Relaxed structures: amorphous SiO2/HfO2 with an oxide layer of 75% Ce and 25% Zr

Each slab has the added oxide between SiO2 below and HfO2 above. Learned potentials melted, quenched and relaxed it. DFT then relaxed only its middle, for up to 12 steps.

A slab (Ce6Hf24O112Si24Zr2), relaxed in r2SCAN:
168
Lattice="10.5 0 0 0 10.5 0 0 0 29" pbc="T T F"
O 8.508 2.124 5.14
O 0.157 7.94 5.107
O 2.84 7.321 5.19
O 8 7.351 5.151
O 0.565 1.267 5.294
O 2.162 9.77 5.304
O 5.884 2.443 5.379
O 5.411 6.386 5.355
O 3.276 1.653 5.511
O 7.429 4.682 5.508
O 9.048 9.944 5.506
Si 1.643 8.293 5.687
Si 9.534 1 5.773
Si 7.337 3.072 5.813
Si 6.974 6.236 5.826
Si 9.2 8.319 5.757
Si 1.981 0.748 5.92
Si 3.934 6.487 6.049
Si 4.66 1.943 6.329
O 3.195 5.057 6.274
O 4.979 0.571 7.145
O 1.437 8.235 7.284
O 9.583 1.3 7.376
O 7.467 2.858 7.421
O 4.41 3.12 7.418
O 7.012 6.582 7.428
O 9.196 7.953 7.36
O 4.149 7.168 7.491
O 1.915 0.639 7.565
Si 3.121 4.091 7.562
O 1.792 3.168 7.694
O 7.395 0.229 7.991
Si 8.22 1.629 8.18
Si 5.835 0.018 8.398
Si 8.152 7.243 8.388
O 5.599 8.977 8.466
Si 1.863 1.843 8.657
Si 4.543 7.854 8.875
Si 1.654 8.337 8.877
O 3.309 4.927 8.962
O 8.967 5.985 9.042
O 3.189 8.588 9.354
O 3.167 1.524 9.516
O 0.757 9.515 9.529
O 7.698 8.12 9.646
O 0.602 2.097 9.68
O 1.279 6.949 9.721
O 8.304 1.739 9.773
O 5.559 0.737 9.862
O 5.316 7.029 10.034
O 4.734 3.295 10.407
Si 4.396 1.715 10.536
Si 3.51 4.359 10.473
Si 8.97 5.624 10.612
O 9.759 4.215 10.756
Si 6.714 7.422 10.821
Si 0.492 3.139 10.946
O 2.057 3.736 10.946
Si 0.697 9.876 11.128
Ce 7.676 0.144 11.233
O 7.461 5.972 11.175
Si 0.927 7.03 11.3
O 9.853 6.683 11.507
O 9.689 10.187 11.546
O 1.727 0.498 11.585
O 3.903 5.372 11.662
O 6.645 8.636 11.841
O 1.196 8.498 11.885
O 4.135 1.43 12.086
O 1.56 6.038 12.428
O 0.319 2.598 12.46
O 7.399 1.634 12.582
Si 3.076 5.666 13.028
Ce 2.286 1.649 13.239
O 3.632 6.96 13.765
O 2.863 4.364 13.992
O 9.545 8.547 13.996
Ce 8.529 2.62 14.085
O 1.931 10.357 14.244
Ce 10.294 6.7 14.269
O 9.24 4.811 14.457
O 9.595 0.984 14.633
Hf 0.166 9.869 14.991
O 4.559 10.28 15.14
Ce 3.4 8.427 15.339
O 1.291 8.015 15.427
O 6.627 1.516 15.499
O 1.186 2.449 15.835
Si 5.104 1.091 15.862
O 4.029 2.322 16.005
Hf 2.317 3.983 15.97
O 0.822 5.264 16.138
O 8.252 3.175 16.205
O 9.496 7.099 16.298
O 7.365 5.871 16.486
Hf 9.171 4.927 16.589
O 3.935 6.896 16.678
O 0.541 10.137 16.883
O 5.447 0.803 17.504
Hf 7.31 1.904 17.485
Hf 0.446 1.565 17.637
Zr 7.615 7.343 17.72
O 9.032 0.928 17.77
O 2.784 3.847 17.929
Ce 0.535 7.728 17.914
O 9.953 3.51 18.03
O 5.955 8.722 18.023
O 2.4 1.094 18.137
O 2.656 8.698 18.139
O 5.95 3.292 18.202
O 9.134 8.765 18.209
Zr 4.079 2.18 18.403
O 9.002 6.003 18.512
Hf 4.411 7.46 18.545
O 6.276 6.381 18.942
O 0.921 5.943 19.288
O 7.337 0.883 19.47
O 0.441 0.723 19.561
Hf 2.323 10.122 19.633
Hf 9.131 10.213 19.601
Hf 5.884 4.626 19.72
Hf 9.662 4.57 19.71
Hf 2.38 4.713 19.744
O 3.992 5.891 19.684
Hf 5.897 10.01 19.694
O 4.2 0.717 19.832
O 0.715 8.761 20.044
O 7.751 3.865 20.147
O 4.161 3.407 20.154
O 4.213 8.71 20.185
O 7.595 8.88 20.241
O 0.804 3.482 20.262
O 2.435 4.701 21.829
O 5.933 4.707 21.827
O 9.434 4.702 21.824
O 2.436 9.949 21.828
O 5.934 9.956 21.825
O 9.431 9.952 21.825
O 2.433 2.172 22.021
O 5.933 2.179 22.019
O 9.434 2.175 22.021
O 2.433 7.422 22.022
O 5.933 7.429 22.025
O 9.434 7.424 22.016
Hf 0.685 3.289 22.31
Hf 4.183 3.292 22.31
Hf 7.684 3.293 22.308
Hf 0.684 8.538 22.307
Hf 4.182 8.541 22.312
Hf 7.684 8.543 22.308
Hf 2.433 0.702 23.412
Hf 5.933 0.706 23.409
Hf 9.432 0.704 23.41
Hf 2.433 5.952 23.414
Hf 5.933 5.956 23.413
Hf 9.433 5.955 23.408
O 0.683 1.85 23.84
O 4.183 1.852 23.836
O 7.682 1.853 23.834
O 0.683 4.659 23.782
O 4.184 4.66 23.785
O 7.684 4.661 23.782
O 0.68 7.101 23.837
O 4.181 7.102 23.84
O 7.686 7.103 23.835
O 0.682 9.908 23.779
O 4.184 9.91 23.785
O 7.683 9.911 23.783

A slab (Ce6Hf24O112Si24Zr2), relaxed in r2SCAN:
168
Lattice="10.5 0 0 0 10.5 0 0 0 30" pbc="T T F"
O 2.934 7.616 5.307
O 2.021 5.082 5.46
O 2.283 10.496 5.675
O 10.009 3.853 5.826
O 4.697 5.555 5.865
Si 3.159 6.142 5.991
O 1.854 2.555 6.08
O 7.084 4.106 6.081
Si 2.674 8.983 6.189
Si 1.091 3.98 6.259
O 6.705 0.15 6.439
O 4.266 1.364 6.646
O 9.384 10.019 6.636
Si 2.622 1.268 6.659
Si 8.585 3.684 6.672
Si 6.032 5.204 6.755
O 4.204 9.258 6.766
Si 5.177 0.056 7.046
O 8.49 2.088 7.016
O 6.965 6.523 7.008
O 1.292 8.655 7.02
Si 8.154 0.487 7.167
O 9.471 7.399 7.239
Si 10.236 8.835 7.431
O 2.877 6.383 7.578
O 1.141 4.42 7.825
O 8.774 4.814 7.852
Si 8.352 6.4 7.871
O 2.164 1.002 8.218
O 5.543 4.683 8.229
Si 2.068 5.465 8.641
O 5.476 10.496 8.609
O 8.065 0.122 8.745
O 10.206 9.215 9.012
O 4.856 2.408 9.288
O 8.05 6.875 9.332
Si 4.738 4.008 9.428
O 3.248 4.657 9.433
O 1.299 6.422 9.705
Si 5.116 0.908 9.882
Si 2.242 1.039 9.864
Si 9.009 9.973 9.875
O 2.047 2.614 10.258
O 3.636 0.415 10.354
O 9.36 0.801 10.761
O 1.237 0.249 10.89
O 5.382 4.301 10.877
Si 8.339 7.187 10.859
O 8.403 8.839 10.916
O 6.039 0.68 11.163
Si 0.826 6.379 11.27
O 9.723 6.511 11.334
O 7.125 6.44 11.599
Si 1.922 3.384 11.682
O 1.298 4.875 11.721
Si 0.076 0.918 11.831
O 4.902 7.949 11.77
O 1.396 7.553 12.268
O 0.795 2.36 12.372
O 3.384 3.429 12.428
Si 4.946 3.994 12.404
Si 5.794 6.81 12.44
Ce 5.306 9.837 12.815
O 4.937 5.522 13.036
O 9.966 0.436 13.235
O 6.022 3.06 13.151
O 3.564 10.479 13.434
O 6.468 7.566 13.706
Si 1.198 8.218 13.785
O 9.127 3.26 14.212
O 10.163 7.938 14.227
Zr 7.416 2.226 14.34
O 7.428 0.136 14.446
O 1.284 9.753 14.439
O 1.266 4.235 14.542
O 8.323 6.012 14.608
O 2.481 7.621 14.631
Ce 0.6 2.044 14.834
O 4.974 9.051 14.999
Zr 9.274 9.628 15.011
Si 7.139 6.988 15.08
Ce 2.848 5.439 15.252
O 5.394 1.262 15.383
O 4.256 3.665 15.375
Hf 3.18 9.788 15.418
Hf 9.739 4.926 15.481
O 9.584 0.97 15.828
O 2.774 1.377 15.762
O 7.601 8.406 15.784
Si 4.182 2.167 15.995
O 6.059 6.189 15.989
O 7.241 2.92 16.166
O 0.753 6.121 16.238
Hf 6.241 10.046 16.28
O 10.425 3.237 16.53
O 9.802 9.113 16.974
O 8.541 5.214 17.085
O 2.199 9.125 17.086
Ce 5.983 4.418 17.219
O 3.649 5.603 17.201
Hf 0.736 7.794 17.291
O 4.519 10.04 17.29
O 4.462 2.462 17.588
O 7.552 0.027 17.749
Ce 8.87 2.337 17.831
O 7.284 3.596 18.692
O 10.034 7.446 18.896
O 2.04 7.471 18.889
Hf 3.416 9.323 18.915
Hf 8.763 9.401 19
O 9.777 0.807 19.061
O 2.32 4.012 19.058
O 9.975 3.993 19.074
O 2.361 0.613 19.219
Ce 8.601 5.684 19.211
Hf 3.517 5.886 19.189
O 4.643 7.598 19.184
O 7.466 7.781 19.192
Hf 3.392 2.332 19.328
O 5.021 4.623 19.619
O 5.041 10.075 20.063
O 10.435 9.329 20.441
Hf 0.815 4.116 20.55
Hf 0.922 7.589 20.637
Hf 6.038 8.261 20.558
Hf 0.528 0.775 20.723
O 2.294 5.818 20.824
O 7.517 9.911 20.768
O 4.569 2.215 20.937
O 1.973 2.393 20.914
O 2.736 8.895 20.908
O 10.171 5.868 21.028
O 7.559 5.212 21.068
O 9.987 2.447 21.219
Hf 5.781 4.397 21.571
Hf 5.874 0.673 21.706
O 4.943 6.398 21.748
O 6.836 2.634 21.951
O 7.367 7.629 22.154
O 1.819 0.395 22.411
O 5.346 9.087 22.412
O 9.83 0.37 22.534
O 1.455 4.251 22.536
O 1.673 7.511 22.55
Hf 3.031 2.259 22.673
Hf 8.636 2.116 22.825
O 4.079 4.077 22.825
Hf 2.973 5.872 22.85
Hf 8.67 5.939 22.79
O 9.716 7.729 22.788
Hf 3.262 9.296 22.859
O 9.325 4.035 23.029
O 4.258 0.72 23.097
O 7.329 0.532 23.193
Hf 8.332 9.238 23.195
O 6.761 5.452 23.57
Hf 5.887 7.316 23.649
O 3.892 7.462 23.911
Hf 0.638 0.469 24.123
Hf 0.462 4.084 24.23
Hf 0.576 7.622 24.249
O 1.85 2.3 24.335
O 9.846 2.119 24.517
O 1.931 9.347 24.489
O 1.842 5.726 24.558
O 9.866 5.91 24.57
O 7.162 8.442 24.6
O 9.904 9.379 24.674

A slab (Ce6Hf24O112Si24Zr2), relaxed in r2SCAN:
168
Lattice="10.5 0 0 0 10.5 0 0 0 30" pbc="T T F"
O 0.076 7.246 5.381
O 2.615 6.814 5.557
O 7.717 6.801 5.91
O 5.443 2.107 6.048
O 3.907 4.44 5.961
O 1.752 9.341 6.023
O 6.523 4.466 6.098
Si 1.427 7.761 6.132
O 3.986 0.092 6.207
O 5.176 6.732 6.199
Si 9.23 7.217 6.31
Si 3.738 6.014 6.389
O 6.92 10.473 6.393
Si 5.208 3.607 6.524
O 9.103 8.836 6.496
Si 5.449 0.635 6.727
Si 6.545 5.991 6.666
Si 2.524 10.424 6.954
O 1.488 1.186 7.18
Si 8.323 10.082 7.163
O 9.348 0.839 7.365
O 10.342 3.313 7.394
O 9.539 5.99 7.354
O 1.266 7.563 7.749
Si 0.108 1.765 7.875
O 3.376 6.123 7.974
O 5.057 3.62 8.141
Si 10.142 4.735 8.175
O 5.37 0.556 8.346
O 6.45 5.825 8.317
O 2.964 9.984 8.473
O 7.96 9.428 8.59
Si 2.001 6.512 8.745
O 1.083 5.178 8.785
Si 5.653 4.68 9.204
O 9.146 4.453 9.346
Si 4.172 0.146 9.352
O 0.7 1.877 9.409
O 6.76 3.812 10.019
O 3.392 1.316 10.134
O 2.777 3.677 10.133
O 2.38 7.274 10.106
Si 2.064 2.245 10.222
Si 8.094 9.455 10.228
O 4.292 9.351 10.343
O 4.651 5.256 10.365
Si 8.219 4.16 10.586
O 8.982 0.248 10.769
O 8.636 8.044 10.834
Si 3.088 8.445 11.015
O 6.684 9.718 10.988
O 8.858 2.86 11.287
Si 3.791 4.219 11.325
O 8.188 5.461 11.502
O 1.905 9.467 11.507
O 1.49 2.223 11.763
Si 8.648 1.419 11.902
Si 8.22 6.995 12.046
O 4.895 3.335 12.102
O 3.748 7.687 12.282
O 7.072 1.349 12.381
O 2.692 4.489 12.533
Si 6.583 10.284 12.503
O 6.688 7.225 12.551
Si 1.449 3.484 12.925
O 0.096 4.295 12.868
Ce 1.142 0.226 13.008
O 5.058 10.241 13.015
O 9.535 1.049 13.21
O 9.276 6.945 13.262
O 7.527 9.575 13.595
Ce 5.087 7.561 13.861
Ce 5.933 3.339 13.996
O 7.887 3.856 13.951
O 1.582 2.441 14.184
Zr 9.397 5.177 14.284
O 2.887 10.242 14.259
Si 4.439 0.22 14.482
O 4.92 5.445 14.515
O 4.623 1.776 14.741
O 0.295 9.662 14.707
Hf 8.755 10.305 15.063
O 3.095 7.431 15.177
O 7.332 1.33 15.502
O 0.378 4.534 15.519
O 5.073 9.646 15.513
O 8.125 5.934 15.736
Hf 2.034 9.175 15.917
Ce 0.922 2.736 16.421
Ce 3.769 5.799 16.404
O 9.691 0.997 16.57
O 8.374 9.145 16.597
O 5.928 7.135 16.723
O 2.214 0.409 16.828
O 5.93 4.613 16.914
Si 7.029 5.901 16.866
O 2.682 4.07 17.111
Hf 8.014 1.966 17.213
O 9.156 3.534 17.218
O 0.781 8.762 17.422
O 3.425 8.578 17.487
Ce 5.494 9.21 17.739
Hf 9.592 9.577 18.203
O 7.645 5.662 18.394
O 7.9 0.428 18.607
O 0.768 3.117 18.719
O 4.022 5.758 18.708
O 4.11 0.287 18.803
O 0.733 5.654 18.803
Hf 2.301 9.822 18.805
O 0.531 0.378 18.918
O 7.082 2.916 19.012
Zr 9.504 4.53 19.039
Hf 5.852 4.528 19.068
Hf 2.431 4.279 19.238
O 4.353 3.219 19.303
O 5.347 8.257 19.55
O 9.761 8.251 19.618
O 2.336 8.113 20.002
O 9.321 2.904 20.3
Hf 4.025 1.543 20.392
Hf 7.753 1.486 20.411
Hf 0.548 1.743 20.393
Hf 0.547 6.974 20.356
Hf 4.079 6.98 20.39
O 2.308 2.836 20.645
O 2.355 0.331 20.758
O 5.88 0.793 20.846
O 5.627 5.532 20.767
O 2.41 5.637 20.828
O 9.571 5.592 20.788
O 9.385 0.438 20.908
O 0.62 1.611 22.505
O 4.11 1.611 22.505
O 7.616 1.606 22.503
O 0.623 6.858 22.486
O 4.106 6.859 22.487
O 7.616 6.853 22.484
O 0.618 4.329 22.698
O 4.118 4.33 22.698
O 7.617 4.324 22.689
O 0.621 9.583 22.688
O 4.116 9.583 22.688
O 7.618 9.579 22.681
Hf 2.368 0.202 22.985
Hf 5.868 0.197 22.98
Hf 9.369 0.196 22.981
Hf 2.367 5.446 22.976
Hf 5.869 5.441 22.972
Hf 9.368 5.44 22.972
Hf 0.618 2.859 24.092
Hf 4.118 2.86 24.091
Hf 7.618 2.857 24.088
Hf 0.62 8.106 24.072
Hf 4.116 8.108 24.073
Hf 7.618 8.105 24.067
O 5.866 6.812 24.438
O 9.369 6.809 24.44
O 2.367 1.564 24.468
O 5.868 1.561 24.458
O 9.368 1.559 24.46
O 2.368 4.009 24.511
O 5.871 4.006 24.51
O 9.364 4.004 24.509
O 2.366 6.814 24.451
O 9.367 9.249 24.497
O 2.368 9.256 24.504
O 5.87 9.252 24.499

A slab (Ce6Hf24O112Si24Zr2), relaxed in r2SCAN:
168
Lattice="10.5 0 0 0 10.5 0 0 0 29" pbc="T T F"
O 3.533 9.895 5.012
O 1.272 0.677 5.101
O 3.287 2.171 5.068
O 3.229 7.18 5.362
O 9.991 2.781 5.455
Si 2.821 0.724 5.615
O 2.45 4.68 5.579
O 9.232 0.253 5.804
O 5.011 3.895 5.756
Si 0.002 1.269 5.862
O 7.404 2.807 5.912
Si 3.462 3.5 5.975
Si 3.416 8.642 6.043
Si 2.376 6.126 6.273
Si 8.826 3.444 6.383
O 0.836 6.633 6.435
O 8.62 5.064 6.482
Si 6.089 3.212 6.759
O 1.993 8.897 6.839
O 7.237 9.408 6.93
O 4.726 8.61 6.976
Si 8.752 9.887 7.104
O 3.221 0.674 7.222
O 6.768 6.92 7.176
O 9.786 8.64 7.276
O 0.48 1.343 7.422
Si 0.744 7.982 7.365
O 5.498 1.942 7.581
O 3.233 3.182 7.574
Si 7.53 5.58 7.598
Si 6.188 8.374 7.594
O 6.457 4.384 7.811
O 3.021 6.167 7.788
O 9.069 2.975 7.925
Si 3.953 1.817 8.123
O 8.807 0.345 8.423
Si 9.789 1.639 8.482
O 8.373 5.999 8.948
O 1.144 7.647 8.886
Si 2.566 6.905 9.162
O 6.199 8.384 9.204
O 3.651 7.993 9.648
O 3.846 1.396 9.669
O 9.965 1.914 10.057
O 2.245 5.84 10.329
Si 5.054 8.364 10.346
Si 8.895 5.823 10.456
O 9.126 4.279 10.706
O 5.115 9.859 10.947
O 10.221 6.623 10.959
Si 4.21 0.724 11.131
O 9.758 9.719 11.075
Si 9.195 2.754 11.207
Si 1.248 6.327 11.522
O 7.804 6.476 11.495
O 5.342 7.191 11.453
O 7.676 2.41 11.694
O 6.008 4.525 11.75
O 5.103 1.9 11.85
O 2.949 0.175 11.972
Si 6.335 6.077 12.094
O 1.814 7.688 12.141
Si 6.25 2.961 12.3
O 10.22 2.719 12.446
O 1.169 5.05 12.507
Ce 9.039 8.873 12.5
Si 0.454 3.856 13.304
Zr 2.314 9.27 13.352
O 6.396 6.365 13.7
O 8.127 10.447 13.749
O 6.194 3.118 13.905
O 0.292 9.113 13.988
O 1.54 3.08 14.218
O 9.835 4.501 14.253
O 4.127 9.181 14.376
O 8.762 7.216 14.503
O 2.18 0.472 14.587
O 2.131 7.52 14.892
Si 7.327 6.705 15.03
Si 1.405 1.762 15.168
Zr 8.489 0.462 15.525
O 10.316 1.649 15.532
O 4.533 5.24 15.563
Hf 5.896 3.842 15.742
Ce 4.091 7.303 15.743
Ce 0.121 7.736 15.702
O 7.474 5.304 15.916
Ce 4.173 0.365 15.994
O 6.49 7.719 15.976
O 7.839 2.509 16.152
Ce 9.614 3.944 16.244
O 9.098 9.216 16.421
O 6.672 10.42 16.441
O 2.287 2.022 16.49
O 5.127 2.154 16.539
O 0.599 5.648 16.521
O 3.15 9.118 16.852
Hf 7.441 9.037 17.82
O 5.927 4.185 17.982
O 3.433 6.799 18.024
O 0.54 3.635 18.076
O 8.63 7.197 18.122
O 0.885 7.661 18.108
O 8.634 0.438 18.16
Hf 1.734 5.555 18.212
O 0.846 0.34 18.258
O 3.406 0.574 18.336
Ce 7.106 1.975 18.251
O 3.056 3.94 18.306
O 8.5 4.052 18.276
Hf 1.95 2.157 18.531
O 6.099 7.582 18.602
Hf 2.043 9.292 18.583
Hf 7.203 5.733 18.659
O 6.146 10.298 18.954
Hf 4.506 3.962 19.699
Hf 4.469 7.165 19.733
Hf 9.882 7.472 19.741
Hf 9.866 0.352 19.779
Hf 9.818 3.811 19.813
O 0.433 5.624 19.753
Hf 4.617 0.53 19.884
O 5.655 2.261 19.857
O 0.496 2.111 20.048
O 5.725 5.578 20.084
O 0.588 9.143 20.131
O 3.487 9.067 20.095
O 8.512 9.085 20.077
O 8.468 2.129 20.212
O 3.187 2.191 20.256
O 3.162 5.631 20.259
O 8.438 5.671 20.275
O 4.359 0.381 21.89
O 9.611 0.371 21.904
O 4.36 3.878 21.891
O 9.613 3.873 21.907
O 4.361 7.38 21.887
O 9.612 7.375 21.907
O 1.832 0.375 22.085
O 7.085 0.385 22.097
O 1.835 3.878 22.089
O 7.086 3.881 22.095
O 1.832 7.378 22.084
O 7.088 7.383 22.096
Hf 2.952 2.128 22.372
Hf 8.203 2.131 22.391
Hf 2.951 5.63 22.371
Hf 8.203 5.631 22.391
Hf 2.951 9.128 22.369
Hf 8.203 9.134 22.39
Hf 0.37 0.374 23.484
Hf 5.611 0.383 23.479
Hf 0.372 3.875 23.486
Hf 5.613 3.882 23.478
Hf 0.371 7.376 23.486
Hf 5.613 7.383 23.476
O 4.322 2.135 23.847
O 4.32 5.635 23.845
O 4.32 9.133 23.843
O 1.522 2.125 23.903
O 6.763 2.135 23.913
O 9.58 2.125 23.86
O 1.518 5.629 23.903
O 6.76 5.633 23.908
O 9.575 5.624 23.864
O 1.52 9.123 23.904
O 6.76 9.134 23.909
O 9.576 9.132 23.863

A slab (Ce6Hf24O112Si24Zr2), relaxed in r2SCAN:
168
Lattice="10.5 0 0 0 10.5 0 0 0 29" pbc="T T F"
O 6.418 1.572 5.148
O 4.098 6.416 5.149
O 6.151 4.342 5.174
O 1.29 6.825 5.194
O 8.534 3.008 5.321
O 9.166 7.465 5.294
O 7.341 9.453 5.455
O 0.769 2.7 5.72
Si 6.956 3.012 5.718
O 6.619 6.899 5.726
O 4.811 10.078 5.713
O 10.021 4.987 5.783
Si 5.498 5.743 5.782
Si 6.309 0.128 5.908
Si 10.364 6.546 5.924
Si 2.75 7.057 5.888
Si 7.791 7.989 6.008
Si 9.867 3.431 6.129
O 2.774 8.665 6.119
O 2.642 0.963 6.178
Si 3.431 10.082 6.542
Si 2.055 2.389 6.676
O 3.116 3.634 6.697
O 5.06 5.32 7.288
O 2.64 6.227 7.282
O 6.863 2.955 7.351
O 6.517 0.387 7.493
O 10.346 6.828 7.535
Si 3.524 4.917 7.641
O 8.091 8.083 7.616
O 9.66 3.035 7.704
O 3.594 10.123 8.149
O 1.585 2.335 8.235
Si 6.589 1.735 8.378
Si 9.029 7.041 8.455
O 8.13 5.674 8.629
Si 0.198 2.846 8.927
O 5.105 1.988 9.007
O 3.469 4.725 9.234
O 7.599 1.409 9.612
Si 2.952 9.859 9.6
O 1.365 10.179 9.638
O 0.239 4.189 9.809
O 9.58 7.516 9.889
O 10.26 1.726 9.967
Si 7.352 5.487 10.086
O 3.151 8.338 10.052
O 5.982 4.595 10.186
O 6.806 6.975 10.44
Si 4.601 1.729 10.512
Si 0.331 0.405 10.646
O 3.6 0.47 10.638
Si 4.378 4.577 10.579
O 6.716 9.591 10.71
O 9.486 9.965 10.679
Si 7.27 0.597 11.003
O 3.976 3.077 11.129
O 8.518 4.943 11.084
Si 9.594 8.423 11.218
Si 10.128 4.631 11.269
O 5.881 1.417 11.453
Si 6.817 8.174 11.504
Ce 2.211 7.234 11.627
O 3.813 5.589 11.708
O 0.584 5.872 11.658
O 0.892 0.651 12.147
O 0.407 8.454 12.124
O 8.311 8.176 12.183
O 8.084 0.791 12.379
O 10.264 3.536 12.442
O 5.679 7.932 12.592
O 3.128 8.776 12.914
O 5.724 4.137 13.407
O 2.109 2.979 13.568
Si 4.635 8.689 13.584
Ce 2.864 0.687 13.721
O 5.032 10.245 13.728
Ce 6.503 2.018 13.796
Ce 9.868 10.473 13.776
Si 0.54 3.358 13.88
Ce 3.91 4.414 14.095
O 4.381 2.217 14.345
O 8.149 2.857 14.425
O 10.431 2.055 14.662
O 0.557 4.736 14.741
O 4.407 7.791 14.903
O 1.164 10.212 14.893
O 9.517 7.414 15.334
O 8.73 10.466 15.519
O 3.369 0.496 15.781
O 6.497 1.827 16.113
O 4.066 3.991 16.138
Zr 8.685 2.207 16.29
Hf 10.086 5.72 16.254
O 6.657 8.585 16.432
Hf 4.505 2.123 16.538
Hf 8.608 8.59 16.643
O 9.097 4.084 16.689
Hf 4.788 8.23 16.846
Hf 1.612 0.129 16.975
O 10.479 1.581 17.403
O 0.045 9.223 17.393
O 2.921 9.07 17.463
O 2.755 1.802 17.688
O 0.949 5.801 17.743
O 4.746 6.454 17.65
O 8.709 6.644 17.68
O 8.198 2.294 18.458
O 5.096 2.443 18.55
O 8.317 9.337 18.64
O 5.126 9.281 18.676
O 1.484 0.027 19.137
Hf 10.149 2.329 19.208
Hf 10.328 9.277 19.366
Hf 3.185 2.389 19.526
O 1.385 3.366 19.486
Zr 5.105 5.909 19.475
Hf 8.274 5.944 19.488
Hf 3.137 9.278 19.503
O 6.703 4.586 19.584
Hf 6.725 2.477 19.696
Ce 1.323 5.784 19.723
O 1.453 7.95 19.674
O 6.689 7.202 19.832
Hf 6.762 9.31 19.81
O 9.504 4.308 20.041
O 3.917 4.279 20.11
O 3.812 0.603 20.215
O 9.686 0.632 20.18
O 9.519 7.434 20.184
O 3.969 7.463 20.2
O 6.547 0.661 20.329
O 2.72 2.363 21.772
O 7.97 2.363 21.775
O 2.72 5.865 21.772
O 7.97 5.864 21.774
O 2.721 9.363 21.771
O 7.971 9.361 21.773
O 5.249 2.362 21.97
O 10.498 2.36 21.974
O 5.249 5.861 21.969
O 10.498 5.86 21.972
O 5.249 9.363 21.968
O 10.499 9.361 21.971
Hf 4.138 0.613 22.256
Hf 9.388 0.608 22.259
Hf 4.137 4.113 22.255
Hf 9.386 4.109 22.26
Hf 4.136 7.612 22.254
Hf 9.386 7.61 22.259
Hf 1.474 2.36 23.359
Hf 6.723 2.361 23.359
Hf 1.474 5.859 23.359
Hf 6.723 5.861 23.359
Hf 1.475 9.359 23.358
Hf 6.722 9.361 23.358
O 2.771 0.612 23.728
O 8.02 0.611 23.732
O 2.769 4.112 23.727
O 8.019 4.113 23.733
O 2.77 7.612 23.73
O 8.019 7.612 23.734
O 0.329 0.609 23.784
O 5.578 0.613 23.781
O 0.328 4.11 23.787
O 5.578 4.113 23.783
O 0.33 7.61 23.784
O 5.578 7.612 23.781
